Relaxed crystal structures

Rb2ZnSnSe4 (I-4), relaxed in r2SCAN:
{"group": "I-4", "cell": {"a": 7.647, "c": 8.814}, "sites": [["Zn", "2a", 0, 0, 0], ["Sn", "2c", 0, 0.5, 0.25], ["Rb", "2b", 0, 0, 0.5], ["Rb", "2d", 0, 0.5, 0.75], ["Se", "8g", 0.1541, 0.2538, 0.108]]}
